Relaxed surfaces of Mo23Rh4Al3 (P4/mmm)

Miller indices refer to the conventional cell with roughly a = 3.1 Å, c = 93.2 Å. A slab's termination, or an adsorbate's site, needn't be the most stable one. Unless it was free, the lattice is the bulk crystal's, which may come from another functional.

A (001) slab with Mo45Rh2 beyond the crystal's formula (6 Al, 91 Mo and 10 Rh atoms), relaxed in r2SCAN:
107
Lattice="3.1221 0 0 0 3.1221 0 0 0 180.8818" pbc="T T F"
Rh 1.561 1.561 7.565
Mo 0 0 8.867
Mo 1.561 1.561 10.451
Mo 0 0 12.009
Mo 1.561 1.561 13.631
Mo 0 0 15.191
Mo 1.561 1.561 16.791
Mo 0 0 18.361
Mo 1.561 1.561 19.962
Mo 0 0 21.535
Mo 1.561 1.561 23.131
Mo 0 0 24.706
Mo 1.561 1.561 26.301
Mo 0 0 27.878
Mo 1.561 1.561 29.47
Mo 0 0 31.049
Mo 1.561 1.561 32.64
Mo 0 0 34.221
Mo 1.561 1.561 35.81
Mo 0 0 37.393
Mo 1.561 1.561 38.98
Mo 0 0 40.564
Mo 1.561 1.561 42.15
Mo 0 0 43.735
Mo 1.561 1.561 45.32
Mo 0 0 46.906
Mo 1.561 1.561 48.491
Mo 0 0 50.077
Mo 1.561 1.561 51.661
Mo 0 0 53.248
Mo 1.561 1.561 54.832
Mo 0 0 56.418
Mo 1.561 1.561 58.002
Mo 0 0 59.589
Mo 1.561 1.561 61.174
Mo 0 0 62.759
Mo 1.561 1.561 64.345
Mo 0 0 65.927
Mo 1.561 1.561 67.517
Mo 0 0 69.094
Mo 1.561 1.561 70.689
Mo 0 0 72.261
Mo 1.561 1.561 73.86
Mo 0 0 75.436
Mo 1.561 1.561 77.024
Mo 0 0 78.521
Rh 1.561 1.561 80.176
Al 0 0 81.606
Rh 1.561 1.561 83.053
Al 0 0 84.493
Rh 1.561 1.561 85.929
Al 0 0 87.386
Rh 1.561 1.561 88.797
Mo 0 0 90.441
Rh 1.561 1.561 92.085
Al 0 0 93.496
Rh 1.561 1.561 94.953
Al 0 0 96.389
Rh 1.561 1.561 97.828
Al 0 0 99.276
Rh 1.561 1.561 100.706
Mo 0 0 102.36
Mo 1.561 1.561 103.858
Mo 0 0 105.446
Mo 1.561 1.561 107.022
Mo 0 0 108.621
Mo 1.561 1.561 110.193
Mo 0 0 111.787
Mo 1.561 1.561 113.365
Mo 0 0 114.955
Mo 1.561 1.561 116.537
Mo 0 0 118.123
Mo 1.561 1.561 119.708
Mo 0 0 121.293
Mo 1.561 1.561 122.879
Mo 0 0 124.464
Mo 1.561 1.561 126.05
Mo 0 0 127.634
Mo 1.561 1.561 129.221
Mo 0 0 130.805
Mo 1.561 1.561 132.391
Mo 0 0 133.976
Mo 1.561 1.561 135.561
Mo 0 0 137.147
Mo 1.561 1.561 138.731
Mo 0 0 140.318
Mo 1.561 1.561 141.902
Mo 0 0 143.489
Mo 1.561 1.561 145.071
Mo 0 0 146.661
Mo 1.561 1.561 148.242
Mo 0 0 149.832
Mo 1.561 1.561 151.412
Mo 0 0 153.004
Mo 1.561 1.561 154.581
Mo 0 0 156.176
Mo 1.561 1.561 157.751
Mo 0 0 159.347
Mo 1.561 1.561 160.92
Mo 0 0 162.521
Mo 1.561 1.561 164.091
Mo 0 0 165.691
Mo 1.561 1.561 167.251
Mo 0 0 168.873
Mo 1.561 1.561 170.431
Mo 0 0 172.014
Rh 1.561 1.561 173.316

A (001) slab with Al2Mo45Rh2 beyond the crystal's formula (8 Al, 91 Mo and 10 Rh atoms), relaxed in r2SCAN:
109
Lattice="3.1221 0 0 0 3.1221 0 0 0 183.741" pbc="T T F"
Al 0 0 7.477
Rh 1.561 1.561 8.579
Mo 0 0 10.416
Mo 1.561 1.561 11.888
Mo 0 0 13.484
Mo 1.561 1.561 15.052
Mo 0 0 16.656
Mo 1.561 1.561 18.225
Mo 0 0 19.822
Mo 1.561 1.561 21.397
Mo 0 0 22.989
Mo 1.561 1.561 24.569
Mo 0 0 26.157
Mo 1.561 1.561 27.74
Mo 0 0 29.327
Mo 1.561 1.561 30.912
Mo 0 0 32.497
Mo 1.561 1.561 34.082
Mo 0 0 35.667
Mo 1.561 1.561 37.253
Mo 0 0 38.838
Mo 1.561 1.561 40.423
Mo 0 0 42.008
Mo 1.561 1.561 43.593
Mo 0 0 45.179
Mo 1.561 1.561 46.763
Mo 0 0 48.349
Mo 1.561 1.561 49.934
Mo 0 0 51.519
Mo 1.561 1.561 53.103
Mo 0 0 54.689
Mo 1.561 1.561 56.273
Mo 0 0 57.859
Mo 1.561 1.561 59.443
Mo 0 0 61.029
Mo 1.561 1.561 62.614
Mo 0 0 64.198
Mo 1.561 1.561 65.784
Mo 0 0 67.365
Mo 1.561 1.561 68.956
Mo 0 0 70.532
Mo 1.561 1.561 72.126
Mo 0 0 73.697
Mo 1.561 1.561 75.296
Mo 0 0 76.872
Mo 1.561 1.561 78.46
Mo 0 0 79.956
Rh 1.561 1.561 81.61
Al 0 0 83.04
Rh 1.561 1.561 84.486
Al 0 0 85.925
Rh 1.561 1.561 87.361
Al 0 0 88.816
Rh 1.561 1.561 90.228
Mo 0 0 91.871
Rh 1.561 1.561 93.513
Al 0 0 94.925
Rh 1.561 1.561 96.38
Al 0 0 97.816
Rh 1.561 1.561 99.255
Al 0 0 100.701
Rh 1.561 1.561 102.131
Mo 0 0 103.785
Mo 1.561 1.561 105.281
Mo 0 0 106.869
Mo 1.561 1.561 108.445
Mo 0 0 110.044
Mo 1.561 1.561 111.615
Mo 0 0 113.209
Mo 1.561 1.561 114.785
Mo 0 0 116.376
Mo 1.561 1.561 117.957
Mo 0 0 119.543
Mo 1.561 1.561 121.127
Mo 0 0 122.712
Mo 1.561 1.561 124.298
Mo 0 0 125.882
Mo 1.561 1.561 127.468
Mo 0 0 129.052
Mo 1.561 1.561 130.638
Mo 0 0 132.222
Mo 1.561 1.561 133.808
Mo 0 0 135.392
Mo 1.561 1.561 136.978
Mo 0 0 138.562
Mo 1.561 1.561 140.148
Mo 0 0 141.733
Mo 1.561 1.561 143.318
Mo 0 0 144.903
Mo 1.561 1.561 146.488
Mo 0 0 148.074
Mo 1.561 1.561 149.659
Mo 0 0 151.244
Mo 1.561 1.561 152.829
Mo 0 0 154.414
Mo 1.561 1.561 156.001
Mo 0 0 157.584
Mo 1.561 1.561 159.172
Mo 0 0 160.752
Mo 1.561 1.561 162.344
Mo 0 0 163.919
Mo 1.561 1.561 165.516
Mo 0 0 167.085
Mo 1.561 1.561 168.689
Mo 0 0 170.257
Mo 1.561 1.561 171.853
Mo 0 0 173.325
Rh 1.561 1.561 175.162
Al 0 0 176.264

A (001) slab (12 Al, 92 Mo and 16 Rh atoms), relaxed in r2SCAN:
120
Lattice="4.4153 0 0 0 4.4153 0 0 0 108.0004" pbc="T T F"
Mo 0 0 7.767
Rh 2.208 0 8.845
Rh 0 2.208 8.845
Al 2.208 2.208 10.241
Al 0 0 10.411
Rh 2.208 0 11.779
Rh 0 2.208 11.779
Al 0 0 13.239
Al 2.208 2.208 13.202
Rh 2.208 0 14.665
Rh 0 2.208 14.665
Al 0 0 16.117
Al 2.208 2.208 16.109
Rh 2.208 0 17.544
Rh 0 2.208 17.544
Mo 0 0 19.2
Mo 2.208 2.208 19.199
Mo 2.208 0 20.696
Mo 0 2.208 20.696
Mo 0 0 22.285
Mo 2.208 2.208 22.285
Mo 2.208 0 23.863
Mo 0 2.208 23.863
Mo 0 0 25.462
Mo 2.208 2.208 25.462
Mo 2.208 0 27.035
Mo 0 2.208 27.035
Mo 0 0 28.631
Mo 2.208 2.208 28.631
Mo 2.208 0 30.208
Mo 0 2.208 30.208
Mo 0 0 31.801
Mo 2.208 2.208 31.801
Mo 2.208 0 33.382
Mo 0 2.208 33.382
Mo 0 0 34.97
Mo 2.208 2.208 34.97
Mo 2.208 0 36.554
Mo 0 2.208 36.554
Mo 0 0 38.141
Mo 2.208 2.208 38.141
Mo 2.208 0 39.727
Mo 0 2.208 39.727
Mo 0 0 41.313
Mo 2.208 2.208 41.313
Mo 2.208 0 42.898
Mo 0 2.208 42.898
Mo 0 0 44.484
Mo 2.208 2.208 44.484
Mo 2.208 0 46.071
Mo 0 2.208 46.071
Mo 0 0 47.656
Mo 2.208 2.208 47.656
Mo 2.208 0 49.242
Mo 0 2.208 49.242
Mo 0 0 50.828
Mo 2.208 2.208 50.828
Mo 2.208 0 52.414
Mo 0 2.208 52.414
Mo 0 0 54
Mo 2.208 2.208 54
Mo 2.208 0 55.586
Mo 0 2.208 55.586
Mo 0 0 57.172
Mo 2.208 2.208 57.172
Mo 2.208 0 58.758
Mo 0 2.208 58.758
Mo 0 0 60.344
Mo 2.208 2.208 60.344
Mo 2.208 0 61.93
Mo 0 2.208 61.93
Mo 0 0 63.516
Mo 2.208 2.208 63.516
Mo 2.208 0 65.102
Mo 0 2.208 65.102
Mo 0 0 66.688
Mo 2.208 2.208 66.688
Mo 2.208 0 68.274
Mo 0 2.208 68.274
Mo 0 0 69.859
Mo 2.208 2.208 69.859
Mo 2.208 0 71.446
Mo 0 2.208 71.446
Mo 0 0 73.03
Mo 2.208 2.208 73.03
Mo 2.208 0 74.618
Mo 0 2.208 74.618
Mo 0 0 76.199
Mo 2.208 2.208 76.199
Mo 2.208 0 77.792
Mo 0 2.208 77.792
Mo 0 0 79.369
Mo 2.208 2.208 79.369
Mo 2.208 0 80.966
Mo 0 2.208 80.966
Mo 0 0 82.538
Mo 2.208 2.208 82.538
Mo 2.208 0 84.137
Mo 0 2.208 84.137
Mo 0 0 85.716
Mo 2.208 2.208 85.716
Mo 2.208 0 87.304
Mo 0 2.208 87.304
Mo 0 0 88.801
Mo 2.208 2.208 88.801
Rh 2.208 0 90.456
Rh 0 2.208 90.456
Al 0 0 91.891
Al 2.208 2.208 91.883
Rh 2.208 0 93.336
Rh 0 2.208 93.336
Al 0 0 94.798
Al 2.208 2.208 94.761
Rh 2.208 0 96.221
Rh 0 2.208 96.221
Al 2.208 2.208 97.589
Al 0 0 97.76
Rh 2.208 0 99.155
Rh 0 2.208 99.155
Mo 2.208 2.208 100.233

A (001) slab with Al12Mo2Rh16 beyond the crystal's formula (24 Al, 94 Mo and 32 Rh atoms), relaxed in r2SCAN:
150
Lattice="4.4153 0 0 0 4.4153 0 0 0 128.5393" pbc="T T F"
Rh 4.378 2.205 7.732
Rh 2.168 4.409 7.732
Al 2.172 2.201 8.909
Al 4.375 4.413 8.909
Rh 4.381 2.207 10.492
Rh 2.166 4.407 10.492
Al 4.364 0.01 11.872
Al 2.184 2.189 11.872
Rh 4.402 2.227 13.349
Rh 2.147 4.387 13.349
Al 4.308 0.066 14.775
Al 2.242 2.132 14.775
Rh 0.103 2.342 16.206
Rh 2.032 4.272 16.206
Mo 4.186 0.188 17.706
Mo 2.365 2.01 17.707
Rh 0.104 2.343 19.212
Rh 2.031 4.271 19.212
Al 4.306 0.069 20.631
Al 2.246 2.13 20.631
Rh 4.406 2.228 22.074
Rh 2.147 4.385 22.074
Al 4.365 0.011 23.512
Al 2.19 2.187 23.512
Rh 4.386 2.207 24.951
Rh 2.17 4.406 24.951
Al 2.178 2.2 26.401
Al 4.379 4.414 26.401
Rh 4.385 2.205 27.829
Rh 2.173 4.408 27.829
Mo 2.177 2.202 29.484
Mo 4.383 4.412 29.484
Mo 4.385 2.203 30.981
Mo 2.177 4.41 30.981
Mo 2.178 2.203 32.569
Mo 4.385 4.411 32.569
Mo 4.387 2.203 34.147
Mo 2.179 4.411 34.147
Mo 2.18 2.203 35.745
Mo 4.388 4.411 35.745
Mo 4.389 2.203 37.317
Mo 2.181 4.411 37.317
Mo 2.183 2.204 38.913
Mo 4.39 4.411 38.913
Mo 4.392 2.204 40.489
Mo 2.184 4.411 40.489
Mo 2.185 2.204 42.082
Mo 4.393 4.412 42.082
Mo 4.394 2.204 43.662
Mo 2.187 4.412 43.662
Mo 2.188 2.204 45.249
Mo 4.396 4.412 45.249
Mo 4.397 2.205 46.832
Mo 2.19 4.412 46.832
Mo 2.191 2.205 48.418
Mo 4.399 4.413 48.418
Mo 4.4 2.205 50.003
Mo 2.193 4.413 50.003
Mo 2.194 2.205 51.588
Mo 4.402 4.413 51.588
Mo 4.404 2.206 53.173
Mo 2.196 4.413 53.173
Mo 2.197 2.206 54.758
Mo 4.405 4.414 54.758
Mo 4.407 2.206 56.344
Mo 2.199 4.414 56.344
Mo 2.201 2.207 57.928
Mo 4.408 4.414 57.928
Mo 4.41 2.207 59.514
Mo 2.203 4.415 59.514
Mo 2.204 2.207 61.099
Mo 4.412 4.415 61.099
Mo 2.206 0 62.684
Mo 4.414 2.207 62.684
Mo 0 0 64.27
Mo 2.208 2.208 64.27
Mo 2.209 0 65.855
Mo 0.002 2.208 65.855
Mo 0.003 0.001 67.44
Mo 2.211 2.208 67.44
Mo 2.213 0.001 69.025
Mo 0.005 2.209 69.025
Mo 0.007 0.001 70.611
Mo 2.215 2.209 70.611
Mo 2.216 0.001 72.196
Mo 0.008 2.209 72.196
Mo 0.01 0.002 73.781
Mo 2.218 2.209 73.781
Mo 2.219 0.002 75.366
Mo 0.012 2.21 75.366
Mo 0.013 0.002 76.951
Mo 2.221 2.21 76.951
Mo 2.223 0.002 78.537
Mo 0.015 2.21 78.537
Mo 0.017 0.003 80.121
Mo 2.224 2.21 80.121
Mo 2.226 0.003 81.707
Mo 0.018 2.211 81.707
Mo 0.019 0.003 83.29
Mo 2.227 2.211 83.29
Mo 2.229 0.003 84.878
Mo 0.021 2.211 84.878
Mo 0.022 0.004 86.457
Mo 2.23 2.211 86.457
Mo 2.231 0.004 88.05
Mo 0.024 2.212 88.05
Mo 0.025 0.004 89.626
Mo 2.233 2.212 89.626
Mo 2.234 0.004 91.222
Mo 0.026 2.212 91.222
Mo 0.027 0.005 92.794
Mo 2.235 2.212 92.794
Mo 2.236 0.005 94.392
Mo 0.029 2.212 94.392
Mo 0.03 0.005 95.971
Mo 2.238 2.212 95.971
Mo 2.238 0.005 97.558
Mo 0.031 2.213 97.558
Mo 0.031 0.006 99.055
Mo 2.24 2.211 99.055
Rh 2.238 0.003 100.71
Rh 0.035 2.215 100.71
Al 0.03 0.008 102.139
Al 2.244 2.209 102.139
Rh 2.237 0 103.589
Rh 0.038 2.217 103.589
Al 0.018 0.021 105.027
Al 2.258 2.196 105.027
Rh 0.06 2.238 106.465
Rh 2.217 4.395 106.465
Al 4.377 0.078 107.909
Al 2.317 2.139 107.909
Rh 0.176 2.352 109.327
Rh 2.103 4.28 109.327
Mo 4.258 0.198 110.833
Mo 2.437 2.019 110.833
Rh 0.176 2.351 112.333
Rh 2.105 4.281 112.333
Al 4.381 0.075 113.764
Al 2.315 2.142 113.764
Rh 0.061 2.236 115.19
Rh 2.221 4.396 115.19
Al 0.023 0.019 116.667
Al 2.26 2.198 116.667
Rh 2.242 0.001 118.047
Rh 0.041 2.216 118.047
Al 0.036 0.007 119.63
Al 2.248 2.21 119.63
Rh 2.245 0.003 120.807
Rh 0.04 2.214 120.807
